Relaxed structures: R-3m NaScO2(0001) on P-3m1 SnS2(0001)

4 cells of NaScO2(0001) on 3 of SnS2(0001), with [11-20] along [1-100]; the film is strained by +0.6% and +0.6% in the plane and −0.2% along its normal. The learned potential PET-MAD placed the film on the substrate, for up to three pairs of terminations. DFT then relaxed up to 6 Å on each side of the interface, with the rest of the substrate held and the rest of the film rigid, and the same atoms of each slab alone.

The interface (16 Na, 32 O, 24 S, 16 Sc and 12 Sn atoms), relaxed in r2SCAN+rVV10:
100
Lattice="0 6.3461 0 -5.4959 -3.1731 0 0 0 57.6" pbc="T T F"
S -3.662 -2.113 6.809
S -5.494 1.06 6.809
S -1.83 1.06 6.809
Sn -5.494 -3.17 8.274
Sn -3.662 0.003 8.274
Sn -1.83 3.176 8.274
S -1.832 -1.055 9.737
S -3.664 2.118 9.737
S 0 2.118 9.737
S -3.664 -2.115 12.734
S -1.832 1.058 12.734
S 0 4.231 12.734
Sn -3.664 0 14.198
Sn 0 0 14.198
Sn -1.832 3.173 14.198
S -1.832 -1.058 15.662
S -3.664 2.115 15.662
S 0 2.115 15.662
S -3.664 -2.115 18.662
S -1.832 1.058 18.662
S 0 4.231 18.662
Sn -3.664 0 20.126
Sn 0 0 20.126
Sn -1.832 3.173 20.126
S -1.832 -1.058 21.59
S -3.664 2.115 21.59
S 0 2.115 21.59
S -3.652 -2.079 24.57
S -5.482 1.062 24.555
S -1.823 1.06 24.557
Sn -3.656 0.042 26.036
Sn -5.478 3.176 25.999
Sn -1.834 3.178 25.998
S -1.816 -1.033 27.505
S -3.658 2.148 27.522
S -0.009 2.14 27.498
Na -0.883 0.599 29.863
Na -0.863 3.772 29.863
O -5.441 -0.985 31.246
O -5.439 2.189 31.235
O -2.591 0.603 31.334
O -2.588 3.773 31.331
Sc -4.444 0.602 32.268
Sc -4.444 3.775 32.264
Sc -1.732 -0.985 32.395
Sc -1.732 2.189 32.398
O -3.579 -0.985 33.434
O -3.581 2.189 33.435
O -0.783 0.6 33.474
O -0.783 3.776 33.475
Na -5.373 -0.986 35.006
Na -2.654 0.601 35.021
Na -5.374 2.188 35.006
Na -2.654 3.775 35.021
O -4.473 -2.571 36.598
O -1.725 -0.985 36.598
O -4.473 0.602 36.598
O -1.725 2.188 36.598
Sc -3.557 -0.985 37.703
Sc -0.809 0.602 37.703
Sc -3.557 2.188 37.703
Sc -0.809 3.775 37.703
O -5.389 -0.985 38.808
O -2.642 0.601 38.808
O -5.389 2.188 38.808
O -2.642 3.774 38.808
Na -4.473 -2.571 40.375
Na -1.725 -0.985 40.375
Na -4.473 0.602 40.375
Na -1.725 2.188 40.375
O -3.557 -0.985 41.942
O -0.809 0.602 41.942
O -3.557 2.188 41.942
O -0.809 3.775 41.942
Sc -5.389 -0.985 43.047
Sc -2.641 0.602 43.047
Sc -5.389 2.188 43.047
Sc -2.641 3.775 43.047
O -4.473 -2.572 44.152
O -1.725 -0.985 44.152
O -4.473 0.601 44.152
O -1.725 2.188 44.152
Na -3.548 -0.984 45.718
Na -0.819 0.602 45.737
Na -3.548 2.189 45.718
Na -0.819 3.775 45.737
O -5.411 -0.985 47.262
O -2.618 0.603 47.288
O -5.411 2.188 47.262
O -2.618 3.776 47.288
Sc -4.457 -2.569 48.318
Sc -4.457 0.604 48.318
Sc -1.754 -0.983 48.442
Sc -1.754 2.19 48.442
O -3.595 -0.984 49.4
O -3.595 2.19 49.4
O -0.761 0.605 49.501
O -0.761 3.778 49.501
Na -5.325 -0.983 50.796
Na -5.325 2.19 50.796

The strained slab of R-3m NaScO2(0001) alone (16 Na, 32 O and 16 Sc atoms), relaxed in r2SCAN+rVV10:
64
Lattice="0 6.3461 0 -5.4959 -3.1731 0 0 0 34.56" pbc="T T F"
Na -0.871 0.608 6.87
Na -0.871 3.781 6.87
O -5.435 -0.979 8.114
O -5.434 2.194 8.114
O -2.596 0.608 8.223
O -2.596 3.781 8.223
Sc -4.435 0.608 9.186
Sc -4.435 3.781 9.186
Sc -1.736 -0.979 9.32
Sc -1.735 2.195 9.321
O -3.579 -0.979 10.335
O -3.579 2.194 10.335
O -0.779 0.608 10.369
O -0.779 3.781 10.369
Na -5.372 -0.979 11.917
Na -2.649 0.607 11.94
Na -5.372 2.194 11.917
Na -2.648 3.78 11.94
O -4.469 -2.566 13.505
O -1.721 -0.98 13.505
O -4.469 0.607 13.505
O -1.721 2.193 13.505
Sc -3.553 -0.98 14.61
Sc -0.805 0.607 14.61
Sc -3.553 2.193 14.61
Sc -0.805 3.78 14.61
O -5.386 -0.98 15.715
O -2.638 0.607 15.715
O -5.386 2.193 15.715
O -2.638 3.78 15.715
Na -4.469 -2.566 17.282
Na -1.721 -0.979 17.282
Na -4.469 0.607 17.282
Na -1.721 2.194 17.282
O -3.553 -0.98 18.849
O -0.805 0.607 18.849
O -3.553 2.193 18.849
O -0.805 3.78 18.849
Sc -5.385 -0.98 19.954
Sc -2.637 0.607 19.954
Sc -5.385 2.193 19.954
Sc -2.637 3.78 19.954
O -4.47 -2.567 21.059
O -1.722 -0.98 21.059
O -4.47 0.607 21.059
O -1.722 2.193 21.059
Na -3.544 -0.979 22.625
Na -0.815 0.607 22.644
Na -3.544 2.195 22.625
Na -0.815 3.78 22.644
O -5.408 -0.979 24.169
O -2.614 0.608 24.195
O -5.408 2.194 24.169
O -2.614 3.781 24.195
Sc -4.454 -2.563 25.225
Sc -4.454 0.61 25.225
Sc -1.75 -0.978 25.349
Sc -1.75 2.195 25.349
O -3.591 -0.978 26.307
O -3.591 2.195 26.307
O -0.757 0.61 26.408
O -0.757 3.783 26.408
Na -5.321 -0.977 27.703
Na -5.321 2.196 27.703
